Relaxed structures: Sr3CaO12

Shear strain was applied to Sr3CaO12 between [010] and [001]. The strain is the decrease of the right angle between them, in hundredths of a radian. Indices refer to the conventional cell of the ordered crystal (C2). Only the atoms relaxed in the strained cells.

Sr3CaO12 (C2), relaxed in r2SCAN (VASP):
{"group": "C2", "cell": {"a": 13.357, "b": 5.923, "c": 6.317, "beta": 117.91}, "sites": [["Ca", "2a", 0, 0.992, 0], ["O", "2a", 0, 0.4866, 0], ["O", "2b", 0, 0.9665, 0.5], ["O", "4c", 0.0572, 0.1113, 0.4024], ["O", "4c", 0.0643, 0.635, 0.9225], ["O", "4c", 0.1772, 0.1144, 0.045], ["O", "4c", 0.1881, 0.6167, 0.5465], ["O", "4c", 0.2481, 0.97, 0.2486], ["Sr", "2b", 0, 0.4964, 0.5], ["Sr", "4c", 0.2469, 0.999, 0.75]]}

Sr3CaO12 (C2), +1.8% shear strain between [010] and [001], relaxed in r2SCAN (VASP):
16
Lattice="5.9228 0.0536 0 0.0565 6.3159 0.0014 2.9899 3.2147 5.9026" pbc="T T T"
Ca 5.876 0.061 0.007
Sr 2.968 3.197 0.009
O 5.753 3.218 0.018
O 2.939 6.347 0.022
O 0.695 2.184 0.675
O 3.827 5.451 0.764
O 6.672 5.543 2.089
O 3.693 2.3 2.219
Sr 5.945 3.257 2.91
O 5.802 6.387 2.911
O 2.812 3.197 2.956
Sr 3.012 6.349 2.984
O 6.658 7.28 3.681
O 3.654 4.038 3.809
O 6.741 4.133 5.148
O 3.67 7.347 5.227

Sr3CaO12 (C2), +1.8% shear strain between [010] and [001], relaxed in PBEsol (Quantum ESPRESSO):
16
Lattice="5.9084 0.053 0 0.0564 6.2478 -0.0002 2.9826 3.1785 5.8732" pbc="T T T"
Ca 5.852 0.06 0.007
Sr 2.956 3.163 0.008
O 5.743 3.183 0.019
O 2.936 6.279 0.02
O 0.697 2.16 0.679
O 3.819 5.393 0.767
O 6.655 5.483 2.069
O 3.686 2.276 2.2
O 2.809 3.16 2.943
Sr 5.923 3.22 2.894
O 5.791 6.319 2.891
Sr 2.997 6.281 2.968
O 6.643 7.199 3.668
O 3.646 3.993 3.796
O 6.726 4.086 5.114
O 3.664 7.266 5.194

Sr3CaO12 (C2), +3.6% shear strain between [010] and [001], relaxed in r2SCAN (VASP):
16
Lattice="5.9228 0.1072 0 0.1131 6.3159 0.0014 3.0185 3.2415 5.9027" pbc="T T T"
Ca 5.875 0.121 0.013
Sr 2.996 3.235 0.015
O 5.781 3.277 0.036
O 2.995 6.378 0.042
O 0.731 2.184 0.674
O 3.893 5.477 0.767
O 6.743 5.595 2.086
O 3.733 2.327 2.218
O 2.841 3.225 2.942
Sr 5.973 3.321 2.905
O 5.859 6.44 2.89
Sr 3.069 6.387 2.978
O 6.702 7.332 3.677
O 3.67 4.065 3.807
O 6.76 4.187 5.152
O 3.718 7.374 5.226

Sr3CaO12 (C2), +3.6% shear strain between [010] and [001], relaxed in PBEsol (Quantum ESPRESSO):
16
Lattice="5.9084 0.106 0 0.1128 6.2478 -0.0002 3.0111 3.205 5.8732" pbc="T T T"
Ca 5.852 0.119 0.012
Sr 2.984 3.201 0.015
O 5.772 3.242 0.038
O 2.993 6.31 0.04
O 0.732 2.159 0.679
O 3.884 5.419 0.77
O 6.724 5.534 2.066
O 3.726 2.302 2.198
O 2.837 3.187 2.927
Sr 5.951 3.283 2.889
O 5.848 6.373 2.873
Sr 3.054 6.318 2.962
O 6.689 7.25 3.665
O 3.662 4.02 3.793
O 6.745 4.139 5.119
O 3.713 7.291 5.193

Sr3CaO12 (C2), +5.4% shear strain between [010] and [001], relaxed in r2SCAN (VASP):
16
Lattice="5.9228 0.1608 0 0.1696 6.3159 0.0014 3.047 3.2683 5.9027" pbc="T T T"
Ca 5.875 0.182 0.02
Sr 3.024 3.275 0.024
O 5.811 3.336 0.052
O 3.052 6.409 0.06
O 0.767 2.184 0.673
O 3.959 5.505 0.771
O 6.813 5.645 2.083
O 3.774 2.352 2.216
O 2.87 3.25 2.925
Sr 6 3.385 2.901
O 5.917 6.493 2.87
Sr 3.124 6.424 2.973
O 6.746 7.383 3.674
O 3.685 4.09 3.804
O 6.778 4.242 5.157
O 3.768 7.401 5.225

Sr3CaO12 (C2), +5.4% shear strain between [010] and [001], relaxed in PBEsol (Quantum ESPRESSO):
16
Lattice="5.9084 0.1591 0 0.1692 6.2478 -0.0002 3.0395 3.2315 5.8732" pbc="T T T"
Ca 5.851 0.179 0.017
Sr 3.011 3.238 0.022
O 5.801 3.3 0.055
O 3.049 6.341 0.059
O 0.767 2.158 0.679
O 3.949 5.445 0.773
O 6.793 5.585 2.063
O 3.765 2.328 2.197
O 2.866 3.215 2.912
Sr 5.979 3.346 2.884
O 5.905 6.427 2.853
Sr 3.11 6.356 2.955
O 6.734 7.301 3.661
O 3.679 4.047 3.79
O 6.764 4.193 5.123
O 3.763 7.317 5.193
